Relaxed crystal structures

ScGaO2 (R-3m), relaxed in r2SCAN:
{"group": "R-3m", "cell": {"a": 3.112, "c": 18.702}, "sites": [["Ga", "3a", 0, 0, 0], ["Sc", "3b", 0, 0, 0.5], ["O", "6c", 0, 0, 0.109]]}

MgBeO2 (R-3m), relaxed in r2SCAN:
{"group": "R-3m", "cell": {"a": 3.12, "c": 15.06}, "sites": [["Be", "3a", 0, 0, 0], ["Mg", "3b", 0, 0, 0.5], ["O", "6c", 0, 0, 0.0948]]}

MgBeO2 (P3m1), relaxed in r2SCAN:
{"group": "P3m1", "cell": {"a": 2.894, "c": 4.675}, "sites": [["Mg", "1a", 0, 0, 0], ["Be", "1b", "1/3", "2/3", 0.4739], ["O", "1b", "1/3", "2/3", 0.7964], ["O", "1c", "2/3", "1/3", 0.3193]]}

NiScO2 (C2/m), relaxed in r2SCAN:
{"group": "C2/m", "cell": {"a": 11.516, "b": 3.206, "c": 5.526, "beta": 99.59}, "sites": [["Ni", "4i", 0.2497, 0, 0.6709], ["Sc", "2a", 0, 0, 0], ["Sc", "2d", 0, 0.5, 0.5], ["O", "4i", 0.0909, 0, 0.6974], ["O", "4i", 0.4097, 0, 0.8016]]}

PdHfO2 (R-3m), relaxed in r2SCAN:
{"group": "R-3m", "cell": {"a": 3.321, "c": 17.825}, "sites": [["Pd", "3a", 0, 0, 0], ["Hf", "3b", 0, 0, 0.5], ["O", "6c", 0, 0, 0.1173]]}

YCuO2 (P4/mmm), relaxed in r2SCAN:
{"group": "P4/mmm", "cell": {"a": 3.918, "c": 3.07}, "sites": [["Cu", "1a", 0, 0, 0], ["Y", "1d", 0.5, 0.5, 0.5], ["O", "2f", 0, 0.5, 0]]}
